Relaxed structures: Pmmn RuB2(100) on P6/mmm MgB2(0001)

4 cells of RuB2(100) on 9 of MgB2(0001), with [01-2] along [11-20]; the film is strained by −0.9% and −1.3% in the plane and +1.1% along its normal. The learned potential PET-MAD placed the film on the substrate, for up to three pairs of terminations. DFT then relaxed up to 6 Å on each side of the interface, with the rest of the substrate held and the rest of the film rigid, and the same atoms of each slab alone.

The interface (136 B, 36 Mg and 32 Ru atoms), relaxed in r2SCAN+rVV10:
204
Lattice="9.2025 0 0 -4.6013 7.9696 0 0 0 38.4" pbc="T T F"
Mg 0 0.002 7.393
Mg 3.068 0.002 7.393
Mg 6.135 0.002 7.393
Mg -1.534 2.658 7.393
Mg 1.534 2.658 7.393
Mg 4.602 2.658 7.393
Mg -3.067 5.315 7.393
Mg 0 5.315 7.393
Mg 3.068 5.315 7.393
B 1.535 0.886 9.045
B 4.602 0.886 9.045
B 7.67 0.886 9.045
B 0 1.772 9.044
B 3.067 1.772 9.044
B 6.135 1.772 9.044
B 0.001 3.542 9.045
B 3.069 3.542 9.045
B 6.136 3.542 9.045
B -1.534 4.429 9.044
B 1.534 4.429 9.044
B 4.601 4.429 9.044
B -1.533 6.199 9.045
B 1.535 6.199 9.045
B 4.602 6.199 9.045
B -3.068 7.085 9.044
B 0 7.085 9.044
B 3.067 7.085 9.044
Mg 0 0.003 10.782
Mg 3.067 0.003 10.782
Mg 6.135 0.003 10.782
Mg -1.534 2.659 10.782
Mg 1.534 2.659 10.782
Mg 4.601 2.659 10.782
Mg -3.068 5.316 10.782
Mg 0 5.316 10.782
Mg 3.067 5.316 10.782
B 1.534 0.885 12.47
B 4.601 0.885 12.47
B 7.669 0.885 12.47
B 0 1.771 12.47
B 3.067 1.771 12.47
B 6.135 1.771 12.47
B 0 3.542 12.47
B 3.068 3.542 12.47
B 6.135 3.542 12.47
B -1.534 4.428 12.47
B 1.534 4.428 12.47
B 4.601 4.428 12.47
B -1.534 6.199 12.47
B 1.534 6.199 12.47
B 4.601 6.199 12.47
B -3.067 7.084 12.47
B 0 7.084 12.47
B 3.067 7.084 12.47
Mg 0 0 14.215
Mg 3.067 0 14.215
Mg 6.135 0 14.215
Mg -1.534 2.656 14.215
Mg 1.534 2.656 14.215
Mg 4.601 2.656 14.215
Mg -3.067 5.313 14.215
Mg 0 5.313 14.215
Mg 3.068 5.313 14.215
B 1.518 0.906 15.975
B 4.589 0.894 16.015
B 7.648 0.9 15.964
B 0.024 1.767 15.973
B 3.08 1.76 16.003
B 6.156 1.762 15.972
B 6.112 3.548 15.98
B -0.02 3.555 15.997
B 3.041 3.556 15.985
B -1.511 4.423 15.984
B 1.56 4.415 15.983
B 4.618 4.42 15.983
B -1.55 6.207 15.974
B 1.515 6.205 15.994
B 4.579 6.205 15.991
B -3.043 7.073 15.974
B 0.023 7.067 15.997
B 3.09 7.07 15.989
Mg 0.001 0.036 17.654
Mg 3.099 0 17.673
Mg -1.55 2.685 17.686
Mg 1.527 2.66 17.735
Mg 4.582 2.667 17.699
Mg 0.015 5.3 17.733
Mg 3.058 5.298 17.716
Mg 6.134 5.28 17.68
Mg 1.531 7.94 17.706
B -3.027 7.115 19.137
B 7.664 0.902 19.163
B 6.004 3.539 19.393
B 3.102 1.783 19.499
B 3.046 3.526 19.464
B -0.01 3.578 19.496
B 1.524 4.419 19.459
B 4.546 4.495 19.483
B -1.596 6.212 19.512
B 1.657 6.182 19.479
B 0.096 6.935 19.546
B 1.611 0.846 19.574
B 6.203 1.738 19.55
B -0.085 1.829 19.578
B -1.602 4.348 19.587
B 3.054 7.228 19.622
B 4.7 6.322 19.653
B 4.516 0.811 19.853
B 0.6 1.054 21.027
B 6.627 3.249 20.976
B 2.048 3.667 21.041
B -0.644 7.128 21.033
B -1.516 5.291 21.08
B 4.757 5.344 21.122
B 4.128 7.306 21.083
B 5.484 1.463 21.18
Ru 4.235 3.268 21.238
Ru -2.901 7.161 21.194
Ru 7.622 1.236 21.252
Ru 0.664 5.299 21.269
B 1.714 0.945 22.53
B 2.627 2.574 22.486
Ru 0.523 2.709 22.543
B 6.077 0.525 22.601
Ru 3.934 0.707 22.556
B 7.489 2.939 22.567
B -0.812 4.527 22.619
Ru 6.252 4.718 22.645
B 3.94 4.861 22.634
Ru 2.773 6.698 22.627
B 0.552 6.924 22.565
B 4.887 6.503 22.671
B 0.548 1.085 24.003
B 5.37 1.482 24.038
B 6.298 3.059 24.04
B 1.914 3.467 24.012
B 2.809 5.047 24.018
B -0.611 7.07 24.034
Ru 7.508 1.306 24.077
Ru 4.057 3.272 24.085
Ru 0.597 5.298 24.074
B -1.521 5.489 24.064
Ru -2.841 7.284 24.068
B 4.216 7.477 24.054
B 6.067 0.537 25.491
Ru 3.926 0.716 25.472
B 1.697 0.944 25.48
B 2.614 2.529 25.481
Ru 0.482 2.706 25.469
B 7.458 2.936 25.489
B -0.83 4.521 25.495
Ru 6.234 4.698 25.485
B 3.997 4.923 25.48
B 4.919 6.511 25.494
Ru 2.784 6.69 25.492
B 0.556 6.926 25.489
B 0.522 1.079 26.937
Ru 7.498 1.313 26.938
B 5.362 1.491 26.936
B 6.274 3.071 26.937
Ru 4.047 3.306 26.938
B 1.911 3.484 26.936
B 2.823 5.064 26.937
Ru 0.596 5.298 26.938
B -1.54 5.476 26.936
B -0.628 7.056 26.937
Ru -2.855 7.29 26.938
B 4.211 7.469 26.936
Ru 3.918 0.722 28.329
Ru 0.467 2.714 28.329
Ru 6.219 4.707 28.329
Ru 2.768 6.699 28.329
B 6.05 0.541 28.385
B 1.69 0.959 28.384
B 2.599 2.534 28.385
B 7.441 2.952 28.384
B -0.852 4.526 28.385
B 3.99 4.944 28.384
B 4.9 6.518 28.385
B 0.539 6.937 28.384
B 5.344 1.519 29.849
B 1.893 3.511 29.849
B -1.558 5.503 29.849
B 4.194 7.496 29.849
B 0.49 1.079 29.851
Ru 7.472 1.326 29.885
B 6.242 3.072 29.851
Ru 4.021 3.319 29.885
B 2.791 5.064 29.851
Ru 0.57 5.311 29.885
B -0.66 7.056 29.851
Ru -2.881 7.304 29.885
Ru 3.921 0.719 31.09
Ru 0.47 2.712 31.09
Ru 6.221 4.704 31.09
Ru 2.77 6.696 31.09
B 6.029 0.483 31.169
B 1.731 1.008 31.164
B 2.578 2.476 31.169
B -1.72 3.001 31.164
B -0.873 4.468 31.169
B 4.032 4.993 31.164
B 4.878 6.46 31.169
B 0.581 6.986 31.164

The strained slab of Pmmn RuB2(100) alone (64 B and 32 Ru atoms), relaxed in r2SCAN+rVV10:
96
Lattice="9.2025 0 0 -4.6013 7.9696 0 0 0 23.04" pbc="T T F"
B 0.545 1.001 6.535
B 5.442 1.513 6.535
B 6.296 2.993 6.535
B 1.991 3.506 6.535
B 2.845 4.986 6.535
B -1.46 5.498 6.535
B -0.606 6.978 6.535
B 4.292 7.491 6.535
Ru 7.556 1.28 6.682
Ru 4.105 3.272 6.682
Ru 0.653 5.265 6.682
Ru -2.797 7.257 6.682
Ru 3.951 0.705 7.801
Ru 0.5 2.697 7.801
Ru 6.252 4.69 7.801
Ru 2.801 6.682 7.801
B 6.098 0.503 7.888
B 1.747 0.938 7.889
B 2.647 2.496 7.888
B 7.499 2.931 7.889
B -0.804 4.488 7.888
B 4.048 4.923 7.889
B 4.947 6.48 7.888
B 0.597 6.916 7.889
B 0.551 1.069 9.335
B 5.386 1.474 9.335
B 6.302 3.062 9.335
B 1.935 3.466 9.335
B 2.851 5.054 9.334
B -1.516 5.459 9.335
B -0.6 7.046 9.335
B 4.235 7.451 9.335
Ru 7.526 1.297 9.417
Ru 4.075 3.289 9.417
Ru 0.624 5.281 9.417
Ru -2.827 7.274 9.417
B 6.071 0.54 10.795
Ru 3.933 0.714 10.76
B 1.703 0.943 10.795
B 2.62 2.532 10.795
Ru 0.482 2.707 10.76
B 7.454 2.935 10.795
B -0.831 4.524 10.795
Ru 6.234 4.699 10.76
B 4.003 4.928 10.795
B 4.921 6.517 10.795
Ru 2.783 6.692 10.76
B 0.552 6.92 10.795
B 0.517 1.083 12.24
Ru 7.493 1.317 12.242
B 5.357 1.495 12.239
B 6.269 3.075 12.24
Ru 4.043 3.309 12.242
B 1.906 3.487 12.239
B 2.818 5.067 12.24
Ru 0.592 5.301 12.242
B -1.545 5.48 12.239
B -0.633 7.06 12.24
Ru -2.859 7.294 12.242
B 4.207 7.472 12.239
Ru 3.913 0.725 13.632
Ru 0.462 2.718 13.632
Ru 6.214 4.71 13.632
Ru 2.763 6.702 13.632
B 6.045 0.545 13.688
B 1.685 0.963 13.687
B 2.594 2.537 13.688
B 7.436 2.955 13.687
B -0.857 4.529 13.688
B 3.985 4.948 13.687
B 4.895 6.522 13.688
B 0.535 6.94 13.687
B 0.486 1.083 15.154
Ru 7.467 1.33 15.188
B 5.34 1.522 15.152
B 6.237 3.075 15.154
Ru 4.016 3.322 15.188
B 1.889 3.514 15.152
B 2.786 5.067 15.154
Ru 0.565 5.315 15.188
B -1.562 5.507 15.152
B -0.665 7.06 15.154
Ru -2.886 7.307 15.188
B 4.189 7.499 15.152
Ru 3.916 0.723 16.393
Ru 0.465 2.715 16.393
Ru 6.216 4.707 16.393
Ru 2.765 6.7 16.393
B 6.024 0.487 16.473
B 1.726 1.012 16.467
B 2.573 2.479 16.473
B -1.724 3.004 16.467
B -0.878 4.471 16.473
B 4.027 4.997 16.467
B 4.874 6.464 16.473
B 0.576 6.989 16.467

The interface (136 B, 36 Mg and 32 Ru atoms), relaxed in r2SCAN+rVV10:
204
Lattice="9.2025 0 0 -4.6013 7.9696 0 0 0 38.4" pbc="T T F"
B 1.535 0.895 7.187
B 4.602 0.895 7.187
B 7.67 0.895 7.187
B 0.004 1.781 7.184
B 3.071 1.781 7.184
B 6.139 1.781 7.184
B 0.001 3.552 7.187
B 3.068 3.552 7.187
B 6.136 3.552 7.187
B -1.53 4.438 7.184
B 1.537 4.438 7.184
B 4.605 4.438 7.184
B -1.533 6.208 7.187
B 1.535 6.208 7.187
B 4.602 6.208 7.187
B -3.064 7.094 7.184
B 0.004 7.094 7.184
B 3.071 7.094 7.184
Mg -0.002 0.005 8.862
Mg 3.066 0.005 8.862
Mg 6.133 0.005 8.862
Mg -1.536 2.662 8.862
Mg 1.532 2.662 8.862
Mg 4.599 2.662 8.862
Mg -3.069 5.318 8.862
Mg -0.002 5.318 8.862
Mg 3.066 5.318 8.862
B 1.536 0.884 10.605
B 4.604 0.884 10.605
B 7.671 0.884 10.605
B 0.001 1.771 10.608
B 3.068 1.771 10.608
B 6.136 1.771 10.608
B 0.002 3.541 10.605
B 3.07 3.541 10.605
B 6.137 3.541 10.605
B -1.533 4.427 10.608
B 1.535 4.427 10.608
B 4.602 4.427 10.608
B -1.532 6.197 10.605
B 1.536 6.197 10.605
B 4.604 6.197 10.605
B -3.067 7.084 10.608
B 0.001 7.084 10.608
B 3.068 7.084 10.608
Mg 0 0 12.311
Mg 3.067 0 12.311
Mg 6.135 0 12.311
Mg -1.534 2.656 12.311
Mg 1.534 2.656 12.311
Mg 4.601 2.656 12.311
Mg -3.067 5.313 12.311
Mg 0 5.313 12.311
Mg 3.068 5.313 12.311
B 1.534 0.885 14.057
B 4.601 0.885 14.057
B 7.669 0.885 14.057
B 0 1.771 14.057
B 3.067 1.771 14.057
B 6.135 1.771 14.057
B 0 3.542 14.057
B 3.068 3.542 14.057
B 6.135 3.542 14.057
B -1.534 4.428 14.057
B 1.534 4.428 14.057
B 4.601 4.428 14.057
B -1.534 6.199 14.057
B 1.534 6.199 14.057
B 4.601 6.199 14.057
B -3.067 7.084 14.057
B 0 7.084 14.057
B 3.067 7.084 14.057
Mg 1.536 2.661 15.791
Mg 4.599 2.657 15.791
Mg 7.667 2.657 15.784
Mg 0.004 5.315 15.794
Mg 3.063 5.315 15.805
Mg 6.133 5.314 15.791
Mg -1.532 7.968 15.789
Mg 1.534 7.965 15.794
Mg 4.598 7.965 15.791
B 4.571 0.887 17.548
B 6.16 1.768 17.546
B -1.519 4.407 17.545
B -1.551 6.222 17.548
B 1.52 0.893 17.582
B 7.646 0.905 17.556
B 3.088 1.748 17.563
B 0.012 1.764 17.571
B -0.029 3.551 17.556
B 3.042 3.568 17.576
B 6.118 3.551 17.569
B 1.564 4.423 17.572
B 4.608 4.423 17.607
B 1.524 6.204 17.618
B 4.566 6.206 17.577
B -3.038 7.077 17.563
B 0.015 7.075 17.592
B 3.086 7.06 17.572
Mg 0.001 0.018 19.147
Mg 1.518 2.646 19.148
Mg 6.168 0.047 19.191
Mg 4.582 2.624 19.156
Mg -3.05 5.345 19.156
Mg -0.025 5.26 19.191
Mg 7.611 2.689 19.354
Mg -1.466 7.93 19.405
Mg 3.054 5.321 19.604
B 7.369 1.155 21.359
B 3.028 1.689 21.355
B 3.913 3.21 21.426
B -0.382 3.67 21.358
B 5.314 5.636 21.426
B -3.015 7.162 21.355
Ru 5.158 1.442 21.485
B 0.473 5.2 21.507
Ru -1.736 5.441 21.485
B 1.87 7.619 21.508
Ru 1.731 3.485 21.559
Ru 3.984 7.387 21.559
B 3.688 0.702 22.8
Ru 1.556 0.875 22.779
B 8.536 1.104 22.806
B 0.246 2.685 22.805
Ru 7.312 2.864 22.765
B 5.094 3.089 22.816
B 6.009 4.673 22.816
Ru 3.86 4.858 22.814
Ru 0.393 6.859 22.846
B -1.83 7.084 22.8
B 1.64 5.098 22.883
B 2.542 6.66 22.883
B 7.36 1.255 24.265
Ru 5.123 1.471 24.323
B 2.977 1.641 24.262
B 3.902 3.232 24.278
B -0.473 3.628 24.265
B 0.441 5.226 24.304
Ru -1.778 5.457 24.323
B 5.289 5.634 24.278
B -2.998 7.231 24.263
B 1.832 7.635 24.304
Ru 1.67 3.459 24.354
Ru 3.976 7.454 24.354
B 3.675 0.712 25.732
Ru 1.535 0.887 25.707
B 8.509 1.117 25.737
B 0.222 2.703 25.737
Ru 7.285 2.88 25.703
B 5.059 3.103 25.734
B 5.979 4.697 25.734
Ru 3.839 4.87 25.709
B 1.61 5.099 25.745
B 2.527 6.686 25.745
Ru 0.383 6.865 25.729
B -1.845 7.09 25.732
B 7.328 1.252 27.184
Ru 5.101 1.486 27.186
B 2.965 1.664 27.184
B 3.877 3.244 27.184
Ru 1.65 3.478 27.186
B -0.486 3.657 27.184
B 0.426 5.237 27.184
Ru -1.801 5.471 27.186
B 5.265 5.649 27.184
B -3.025 7.229 27.184
Ru 3.951 7.463 27.186
B 1.814 7.641 27.184
B 3.653 0.714 28.633
Ru 1.521 0.894 28.576
B 8.495 1.132 28.632
B 0.202 2.706 28.633
Ru 7.272 2.887 28.576
B 5.044 3.124 28.632
B 5.953 4.699 28.633
Ru 3.821 4.879 28.576
B 1.593 5.117 28.632
B 2.502 6.691 28.633
Ru 0.371 6.872 28.576
B -1.858 7.109 28.632
B 7.296 1.252 30.099
Ru 5.075 1.499 30.132
B 2.947 1.691 30.097
B 3.845 3.244 30.099
Ru 1.624 3.491 30.132
B -0.504 3.684 30.097
B 0.394 5.237 30.099
Ru -1.827 5.484 30.132
B 5.248 5.676 30.097
B -3.057 7.229 30.099
Ru 3.925 7.476 30.132
B 1.797 7.669 30.097
Ru 1.523 0.892 31.337
Ru 7.275 2.884 31.337
Ru 3.824 4.877 31.337
Ru 0.373 6.869 31.337
B 3.631 0.656 31.417
B -0.666 1.181 31.411
B 0.181 2.648 31.417
B 5.086 3.173 31.411
B 5.932 4.641 31.417
B 1.635 5.166 31.411
B 2.481 6.633 31.417
B -1.816 7.158 31.411
